Relaxed structures: Fm-3m SrSe(100) on I-42d SiO2(001)

5 cells of SrSe(100) on 4 of SiO2(001), with [031] along [100]; the film is strained by −1.1% and −1.1% in the plane and +0.6% along its normal. The learned potential PET-MAD placed the film on the substrate, for up to three pairs of terminations. DFT then relaxed up to 6 Å on each side of the interface, with the rest of the substrate held and the rest of the film rigid, and the same atoms of each slab alone.

The interface (80 O, 30 Se, 40 Si and 30 Sr atoms), relaxed in r2SCAN+rVV10:
180
Lattice="9.7713 0 0 0 9.7713 0 0 0 50.4" pbc="T T F"
O 2.179 3.161 7.431
O 7.065 3.161 7.431
O 2.179 8.046 7.431
O 7.065 8.046 7.431
Si 2.685 4.274 8.318
Si 7.571 4.274 8.318
Si 2.685 9.159 8.318
Si 7.571 9.159 8.318
O 4.204 4.529 8.733
O 9.089 4.529 8.733
O 4.204 9.415 8.733
O 9.089 9.415 8.733
O 1.787 0.417 9.177
O 6.672 0.417 9.177
O 1.787 5.303 9.177
O 6.672 5.303 9.177
Si 0.332 0.199 9.857
Si 5.218 0.199 9.857
Si 0.332 5.085 9.857
Si 5.218 5.085 9.857
O 4.628 1.563 10.472
O 9.514 1.563 10.472
O 4.628 6.449 10.472
O 9.514 6.449 10.472
O 0.553 3.999 11.032
O 5.438 3.999 11.032
O 0.553 8.884 11.032
O 5.438 8.884 11.032
Si 0.057 2.606 11.665
Si 4.943 2.606 11.665
Si 0.057 7.492 11.665
Si 4.943 7.492 11.665
O 3.629 2.931 12.533
O 8.515 2.931 12.533
O 3.629 7.817 12.533
O 8.515 7.817 12.533
O 1.199 1.95 12.596
O 6.085 1.95 12.596
O 1.199 6.835 12.596
O 6.085 6.835 12.596
Si 2.443 2.443 13.498
Si 7.329 2.443 13.498
Si 2.443 7.329 13.498
Si 7.329 7.329 13.498
O 2.97 1.221 14.411
O 7.856 1.221 14.411
O 1.916 3.664 14.411
O 6.801 3.664 14.411
O 2.97 6.107 14.411
O 7.856 6.107 14.411
O 1.916 8.55 14.411
O 6.801 8.55 14.411
Si 2.443 0 15.323
Si 7.329 0 15.323
Si 2.443 4.886 15.323
Si 7.329 4.886 15.323
O 1.221 0.527 16.235
O 6.107 0.527 16.235
O 3.664 4.359 16.235
O 8.55 4.359 16.235
O 1.221 5.413 16.235
O 6.107 5.413 16.235
O 3.664 9.244 16.235
O 8.55 9.244 16.235
Si 0 0 17.148
Si 4.886 0 17.148
Si 0 4.886 17.148
Si 4.886 4.886 17.148
O 4.359 1.221 18.06
O 9.244 1.221 18.06
O 0.527 3.664 18.06
O 5.413 3.664 18.06
O 4.359 6.107 18.06
O 9.244 6.107 18.06
O 0.527 8.55 18.06
O 5.413 8.55 18.06
Si 0 2.443 18.972
Si 4.886 2.443 18.972
Si 0 7.329 18.972
Si 4.886 7.329 18.972
O 3.595 7.847 19.775
O 8.496 7.917 19.767
O 6.122 1.878 19.864
O 1.213 2.047 19.947
O 3.692 2.802 19.982
O 8.552 2.824 19.981
O 1.14 6.903 19.995
O 6.052 6.884 19.961
Si 2.565 7.048 20.709
Si 7.4 7.278 20.749
Si 2.508 2.181 20.882
Si 7.294 2.334 20.879
O 3.051 5.54 21.034
O 7.953 5.89 21.34
O 2.699 0.683 21.464
O 6.76 3.567 21.776
O 7.659 1.124 21.914
O 7.113 8.332 21.921
O 2.515 7.886 22.091
O 2.43 3.176 22.173
Si 2.479 4.799 22.366
Si 7.217 4.962 22.448
O 0.944 5.239 22.559
Si 2.296 9.394 22.61
Si 7.212 9.641 22.841
O 5.91 5.75 22.973
O 0.757 9.469 23.113
O 5.751 0.093 23.488
O 8.31 4.711 23.601
O 3.402 5.268 23.595
Si 9.756 5.433 23.864
O 9.484 7.056 23.908
O 3.203 9.732 23.902
Si 4.798 5.93 24.142
O 8.212 9.365 24.118
Si 9.682 8.617 24.245
O 4.601 7.577 24.439
Si 4.636 9.218 24.474
O 0.638 4.763 25.139
O 5.136 5.284 25.524
Sr 1.49 2.511 25.726
Se 0.875 8.828 26.262
Se 4.787 0.329 26.536
Sr 5.898 3.763 27.146
Sr 4.167 7.007 27.118
Se 8.7 2.602 27.309
Sr 7.802 9.517 27.252
Sr 0.077 5.497 27.367
Se 7.115 6.644 27.534
Se 2.883 4.3 27.61
Se 3.902 7.476 30.324
Sr 8.873 2.594 30.402
Se 5.906 3.521 30.419
Se 7.824 9.458 30.408
Sr 4.857 0.632 30.524
Sr 2.956 4.465 30.531
Se 0.057 5.565 30.513
Sr 6.874 6.489 30.495
Se 1.982 1.539 30.556
Sr 1 8.483 30.575
Se 4.911 0.625 33.61
Sr 1.98 1.602 33.61
Se 8.82 2.579 33.61
Sr 5.888 3.556 33.61
Se 2.957 4.533 33.61
Sr 0.026 5.51 33.61
Se 6.866 6.487 33.61
Sr 3.934 7.464 33.61
Se 1.003 8.441 33.61
Sr 7.843 9.419 33.61
Sr 4.911 0.625 36.754
Se 1.98 1.602 36.754
Sr 8.82 2.579 36.754
Se 5.888 3.556 36.754
Sr 2.957 4.533 36.754
Se 0.026 5.51 36.754
Sr 6.866 6.487 36.754
Se 3.934 7.464 36.754
Sr 1.003 8.441 36.754
Se 7.843 9.419 36.754
Se 4.914 0.626 39.873
Sr 1.986 1.604 39.898
Se 8.823 2.58 39.873
Sr 5.894 3.558 39.898
Se 2.96 4.535 39.873
Sr 0.032 5.512 39.898
Se 6.869 6.489 39.873
Sr 3.94 7.466 39.898
Se 1.006 8.443 39.873
Sr 7.849 9.421 39.898
Sr 4.915 0.625 42.946
Sr 8.824 2.58 42.946
Sr 2.961 4.534 42.946
Sr 6.869 6.488 42.946
Sr 1.007 8.443 42.946
Se 1.984 1.603 43.031
Se 5.892 3.557 43.031
Se 0.029 5.512 43.031
Se 3.938 7.466 43.031
Se 7.846 9.42 43.031

The strained slab of Fm-3m SrSe(100) alone (30 Se and 30 Sr atoms), relaxed in r2SCAN+rVV10:
60
Lattice="9.7713 0 0 0 9.7713 0 0 0 28.8" pbc="T T F"
Se 4.905 0.598 6.552
Sr 1.974 1.573 6.632
Se 8.814 2.551 6.552
Sr 5.883 3.527 6.637
Se 2.951 4.505 6.555
Sr 0.019 5.482 6.637
Se 6.859 6.459 6.553
Sr 3.929 7.436 6.636
Se 0.998 8.415 6.553
Sr 7.837 9.39 6.636
Sr 4.903 0.595 9.682
Se 1.971 1.573 9.708
Sr 8.813 2.549 9.681
Se 5.88 3.527 9.708
Sr 2.95 4.503 9.681
Se 0.017 5.481 9.708
Sr 6.858 6.457 9.682
Se 3.925 7.435 9.709
Sr 0.995 8.412 9.682
Se 7.834 9.39 9.708
Se 4.901 0.595 12.827
Sr 1.97 1.572 12.827
Se 8.809 2.549 12.827
Sr 5.878 3.526 12.827
Se 2.947 4.504 12.827
Sr 0.015 5.481 12.827
Se 6.855 6.458 12.827
Sr 3.924 7.435 12.827
Se 0.993 8.412 12.827
Sr 7.832 9.389 12.827
Sr 4.901 0.595 15.971
Se 1.97 1.572 15.971
Sr 8.809 2.549 15.971
Se 5.878 3.526 15.971
Sr 2.947 4.504 15.971
Se 0.015 5.481 15.971
Sr 6.855 6.458 15.971
Se 3.924 7.435 15.971
Sr 0.993 8.412 15.971
Se 7.832 9.389 15.971
Se 4.904 0.597 19.09
Sr 1.976 1.574 19.116
Se 8.812 2.551 19.09
Sr 5.884 3.529 19.116
Se 2.95 4.505 19.09
Sr 0.021 5.483 19.116
Se 6.858 6.46 19.09
Sr 3.93 7.437 19.116
Se 0.996 8.414 19.09
Sr 7.838 9.391 19.116
Sr 4.905 0.596 22.163
Se 1.973 1.574 22.248
Sr 8.813 2.55 22.163
Se 5.882 3.528 22.248
Sr 2.951 4.505 22.163
Se 0.019 5.482 22.248
Sr 6.859 6.459 22.163
Se 3.928 7.437 22.248
Sr 0.996 8.413 22.163
Se 7.836 9.391 22.248
